Relaxed structures from a DFT study of the gas-phase reaction Al(CH3CH(CH3)O)(CH3)2 + HOSiH2OSiH2OH → Al(OSiH2OSiH2OH)(CH3CH(CH3)O)(CH3) + CH4; second reactant: a molecular model of a pair of neighbouring silanols, surface modeled: silica

They can include metastable forms and fragments. Learned potentials proposed many of the starting structures.

A free molecule (6 H, 3 O and 2 Si atoms, singlet), relaxed in ωB97X-D3(BJ):
11
pbc="F F F"
O 1.129 -1.473 -0.712
H 1.525 -1.184 0.119
Si 0.297 -0.333 -1.553
H 1.191 0.765 -1.999
H -0.328 -1.022 -2.7
O -0.875 0.339 -0.613
Si -0.995 0.399 1.016
H -1.652 -0.821 1.526
H -1.734 1.631 1.38
O 0.518 0.419 1.69
H 0.923 1.278 1.845

A free molecule (1 Al, 4 C, 15 H, 4 O and 2 Si atoms, singlet), relaxed in ωB97X-D3(BJ):
26
pbc="F F F"
Al -0.632 -0.64 -0.35
C -1.174 -2.073 -1.541
H -2.264 -2.07 -1.713
H -0.901 -3.067 -1.147
H -0.695 -1.97 -2.53
C 2.361 -0.747 -1.29
H 1.717 -0.1 -1.914
H 3.403 -0.574 -1.601
H 2.105 -1.797 -1.5
C 2.157 -0.427 0.19
H 2.827 -1.081 0.781
C 2.498 1.027 0.507
H 2.321 1.237 1.573
H 1.863 1.706 -0.086
H 3.553 1.25 0.28
O 0.83 -0.709 0.584
O -1.154 0.956 -0.809
Si -1.575 2.284 -0.01
H -0.421 3.143 0.349
H -2.587 3.068 -0.759
O -2.276 1.813 1.434
Si -2.757 0.325 1.842
H -3.953 -0.115 1.099
H -2.901 0.22 3.308
O -1.577 -0.806 1.381
H -0.767 -0.855 1.924

The reactants' complex (1 Al, 5 C, 19 H, 4 O and 2 Si atoms, singlet), relaxed in ωB97X-D3(BJ):
31
pbc="F F F"
Al 0.995 -0.328 0.821
C 1.362 -2.061 1.643
H 0.515 -2.76 1.534
H 1.573 -1.968 2.723
H 2.246 -2.547 1.193
C 2.325 1.106 0.849
H 1.971 2.013 0.329
H 2.592 1.4 1.879
H 3.267 0.798 0.362
C 1.254 0.272 -2.693
H 0.829 1.282 -2.596
H 2.229 0.259 -2.18
H 1.42 0.061 -3.761
C 0.316 -0.761 -2.08
H -0.653 -0.73 -2.61
C 0.867 -2.179 -2.143
H 1.033 -2.487 -3.187
H 0.168 -2.886 -1.673
H 1.831 -2.242 -1.61
O 0.046 -0.422 -0.724
O -0.7 0.319 1.29
H -1.091 0.754 2.072
Si -1.633 0.337 -0.19
H -1.398 1.455 -1.136
H -2.289 -0.893 -0.684
O -3.019 0.98 0.581
Si -3.433 1.987 1.756
H -4.781 1.661 2.279
H -3.379 3.42 1.359
O -2.286 1.746 2.957
H -2.179 2.416 3.639
